Relaxed surfaces of Ga2Mo3O12 (R-3c)

Miller indices refer to the conventional cell with roughly a = 9.2 Å, c = 23.3 Å. A slab's termination, or an adsorbate's site, needn't be the most stable one. Unless it was free, the lattice is the bulk crystal's, which may come from another functional.

A (01-12) slab with H2O added as an adsorbate (8 Ga, 2 H, 12 Mo and 49 O atoms), relaxed in r2SCAN+U with the first 20 atoms held:
71
Lattice="9.1735 0 0 0 9.5288 0 0 0 27.8521" pbc="T T F"
O 5.322 1.831 6.081
O 8.422 6.574 6.078
O 7.816 1.874 7.485
O 5.939 6.642 7.499
Mo 6.056 1.479 7.556
Mo 7.697 6.237 7.56
O 5.843 9.267 7.947
O 7.897 4.496 7.959
O 1.416 4.18 8.094
O 3.151 8.942 8.088
O 1.143 1.522 8.221
O 3.43 6.288 8.214
Ga 9.062 3.015 8.261
Ga 4.684 7.783 8.258
O 5.243 2.421 8.84
O 8.529 7.181 8.831
Mo 2.095 0.373 9.155
Mo 2.481 5.14 9.153
O 8.805 3.026 10.142
O 4.934 7.802 10.139
O 3.539 4.1 10.095
O 1.069 8.85 10.126
O 3.112 1.295 10.246
O 1.476 6.051 10.272
Ga 4.601 2.545 10.64
Ga 9.151 7.303 10.625
O 8.09 5.672 11.129
O 7.614 8.394 11.144
O 5.619 0.911 11.185
O 6.159 3.577 11.241
Mo 5.894 8.712 11.339
Mo 7.879 3.945 11.36
O 3.798 2.737 12.414
O 0.649 7.445 12.455
O 8.558 3.483 12.912
O 5.339 8.169 12.908
Mo 1.312 7.01 14.02
Mo 3.362 2.283 14.051
O 3.016 7.417 14.121
O 3.687 0.554 14.207
O 1.649 2.632 14.344
O 1.12 5.289 14.306
Ga 0.023 3.65 14.737
Ga 4.61 8.394 14.695
O 7.66 4.937 14.953
O 6.268 9.414 15.045
O 4.449 3.217 15.107
O 8.118 2.067 15.175
O 5.45 6.707 15.214
O 0.444 7.92 15.289
Mo 7.125 0.97 16.128
Mo 6.64 5.778 16.11
O 4.025 8.617 16.519
O 0.357 3.869 16.603
O 3.12 1.819 16.962
O 5.922 1.853 17.065
Ga 4.478 3.244 17.063
O 7.63 6.88 17.079
Ga 0.078 7.965 17.142
O 3.131 4.567 17.224
O 5.861 4.593 17.18
O 8.116 9.504 17.218
Mo 3.124 0.156 17.628
Mo 1.43 4.723 17.756
O 0.981 6.469 17.82
O 1.454 9.085 17.823
O 3.918 0.274 19.14
O 4.556 2.989 19.102
H 4.409 2.042 19.326
O 1.227 4.02 19.277
H 5.433 3.222 19.429

A (01-12) slab with NH3 added as an adsorbate (8 Ga, 3 H, 12 Mo, 1 N and 48 O atoms), relaxed in r2SCAN+U with the first 20 atoms held:
72
Lattice="9.1735 0 0 0 9.5288 0 0 0 27.8521" pbc="T T F"
O 5.322 1.831 6.081
O 8.422 6.574 6.078
O 7.816 1.874 7.485
O 5.939 6.642 7.499
Mo 6.056 1.479 7.556
Mo 7.697 6.237 7.56
O 5.843 9.267 7.947
O 7.897 4.496 7.959
O 1.416 4.18 8.094
O 3.151 8.942 8.088
O 1.143 1.522 8.221
O 3.43 6.288 8.214
Ga 9.062 3.015 8.261
Ga 4.684 7.783 8.258
O 5.243 2.421 8.84
O 8.529 7.181 8.831
Mo 2.095 0.373 9.155
Mo 2.481 5.14 9.153
O 8.805 3.026 10.142
O 4.934 7.802 10.139
O 3.509 4.085 10.119
O 1.032 8.865 10.086
O 3.112 1.279 10.27
O 1.477 6.063 10.254
Ga 4.603 2.542 10.631
Ga 9.152 7.301 10.627
O 5.681 0.917 11.126
O 6.134 3.644 11.152
O 8.162 5.657 11.216
O 7.595 8.336 11.206
Mo 5.882 8.718 11.343
Mo 7.859 3.931 11.364
O 0.798 7.569 12.37
O 3.921 2.648 12.462
O 8.368 3.37 12.945
O 5.237 8.254 12.908
O 1.029 5.197 13.909
Mo 1.272 6.931 13.933
Mo 3.242 2.15 14.005
O 1.525 2.501 14.087
O 3.459 0.423 14.253
O 2.96 7.294 14.302
Ga 0.05 3.632 14.705
Ga 4.577 8.367 14.716
O 6.093 0.179 15.024
O 7.68 4.781 15.119
O 5.658 6.8 15.114
O 0.159 7.652 15.132
O 4.087 3.023 15.307
O 8.264 2.042 15.362
Mo 6.621 5.741 16.143
Mo 7.098 1.021 16.195
O 0.884 4.046 16.363
O 4.146 8.486 16.568
Ga 0.006 7.871 16.998
O 5.594 4.656 17.083
O 6.063 2.037 17.218
Ga 4.432 3.095 17.163
O 7.616 6.711 17.238
O 1.373 9.165 17.245
O 7.933 9.332 17.175
O 1.102 6.517 17.646
Mo 3.084 9.32 17.741
O 3.528 1.523 17.767
Mo 1.427 4.735 17.937
O 3.156 4.15 17.976
O 0.394 3.995 19.055
O 3.315 8.61 19.271
H 2.776 6.621 19.729
N 2.276 5.754 19.923
H 2.903 5.125 20.411
H 1.51 5.978 20.547

A (01-12) slab with NH3 added as an adsorbate (8 Ga, 3 H, 12 Mo, 1 N and 48 O atoms), relaxed in r2SCAN+U with the first 20 atoms held:
72
Lattice="9.1735 0 0 0 9.5288 0 0 0 27.8521" pbc="T T F"
O 5.322 1.831 6.081
O 8.422 6.574 6.078
O 7.816 1.874 7.485
O 5.939 6.642 7.499
Mo 6.056 1.479 7.556
Mo 7.697 6.237 7.56
O 5.843 9.267 7.947
O 7.897 4.496 7.959
O 1.416 4.18 8.094
O 3.151 8.942 8.088
O 1.143 1.522 8.221
O 3.43 6.288 8.214
Ga 9.062 3.015 8.261
Ga 4.684 7.783 8.258
O 5.243 2.421 8.84
O 8.529 7.181 8.831
Mo 2.095 0.373 9.155
Mo 2.481 5.14 9.153
O 8.805 3.026 10.142
O 4.934 7.802 10.139
O 3.539 4.101 10.096
O 1.072 8.849 10.128
O 3.11 1.298 10.246
O 1.475 6.05 10.271
Ga 4.599 2.548 10.643
Ga 9.15 7.302 10.623
O 8.085 5.67 11.124
O 7.619 8.403 11.132
O 5.621 0.917 11.176
O 6.16 3.575 11.247
Mo 5.899 8.719 11.33
Mo 7.88 3.945 11.36
O 3.798 2.74 12.421
O 0.632 7.426 12.456
O 8.573 3.483 12.908
O 5.359 8.188 12.907
Mo 1.321 7.003 14.014
Mo 3.359 2.263 14.053
O 3.033 7.375 14.062
O 3.623 0.522 14.167
O 1.112 5.291 14.34
O 1.658 2.649 14.376
Ga 0.012 3.648 14.739
Ga 4.584 8.397 14.677
O 7.662 4.943 14.929
O 4.491 3.116 15.128
O 6.194 9.472 15.077
O 8.088 2.087 15.178
O 5.471 6.736 15.19
O 0.494 7.946 15.287
Mo 7.099 0.999 16.149
Mo 6.651 5.797 16.085
O 3.943 8.576 16.479
O 0.326 3.857 16.625
O 3.119 1.797 17.006
O 3.121 4.611 17.015
Ga 4.481 3.234 17.093
O 5.85 4.627 17.143
O 7.651 6.886 17.065
Ga 0.083 7.976 17.128
O 5.95 1.877 17.156
O 8.107 9.507 17.191
Mo 3.102 0.116 17.634
Mo 1.476 4.738 17.676
O 0.998 6.466 17.796
O 1.417 9.085 17.87
O 3.925 0.134 19.125
N 4.438 3.135 19.139
O 1.507 4.028 19.226
H 4.549 2.165 19.435
H 3.544 3.467 19.503
H 5.186 3.689 19.54

A (01-12) slab (8 Ga, 12 Mo and 48 O atoms), relaxed in r2SCAN+U with the first 20 atoms held:
68
Lattice="9.1735 0 0 0 9.5288 0 0 0 27.8521" pbc="T T F"
O 5.322 1.831 6.081
O 8.422 6.574 6.078
O 7.816 1.874 7.485
O 5.939 6.642 7.499
Mo 6.056 1.479 7.556
Mo 7.697 6.237 7.56
O 5.843 9.267 7.947
O 7.897 4.496 7.959
O 1.416 4.18 8.094
O 3.151 8.942 8.088
O 1.143 1.522 8.221
O 3.43 6.288 8.214
Ga 9.062 3.015 8.261
Ga 4.684 7.783 8.258
O 5.243 2.421 8.84
O 8.529 7.181 8.831
Mo 2.095 0.373 9.155
Mo 2.481 5.14 9.153
O 8.805 3.026 10.142
O 4.934 7.802 10.139
O 3.527 4.093 10.101
O 1.058 8.856 10.116
O 3.112 1.289 10.254
O 1.475 6.054 10.265
Ga 4.601 2.542 10.628
Ga 9.153 7.303 10.626
O 8.107 5.672 11.148
O 5.639 0.912 11.165
O 6.141 3.607 11.194
O 7.608 8.376 11.166
Mo 5.89 8.713 11.345
Mo 7.862 3.946 11.351
O 3.839 2.713 12.414
O 0.703 7.463 12.428
O 8.456 3.46 12.928
O 5.319 8.212 12.926
Mo 3.278 2.216 13.999
Mo 1.308 6.973 14
O 3.026 7.322 14.149
O 3.542 0.491 14.184
O 1.558 2.543 14.187
O 1.077 5.245 14.199
Ga 0.018 3.623 14.726
Ga 4.569 8.383 14.716
O 6.072 0.09 15.094
O 7.71 4.891 15.082
O 8.095 2.083 15.244
O 4.242 3.137 15.191
O 5.627 6.821 15.236
O 0.372 7.881 15.223
Mo 7.069 1.022 16.198
Mo 6.684 5.788 16.189
O 0.638 3.744 16.523
O 3.927 8.505 16.504
Ga 4.479 3.144 17.075
O 5.749 4.625 17.124
Ga 0.101 7.907 17.102
O 8.035 9.415 17.135
O 5.993 1.965 17.261
O 7.729 6.762 17.253
O 3.296 1.669 17.35
O 1.239 6.418 17.445
O 3.235 4.29 17.842
Mo 1.47 4.673 17.805
Mo 3.11 9.461 17.775
O 1.357 9.045 17.866
O 0.764 4.292 19.285
O 3.858 9.147 19.251
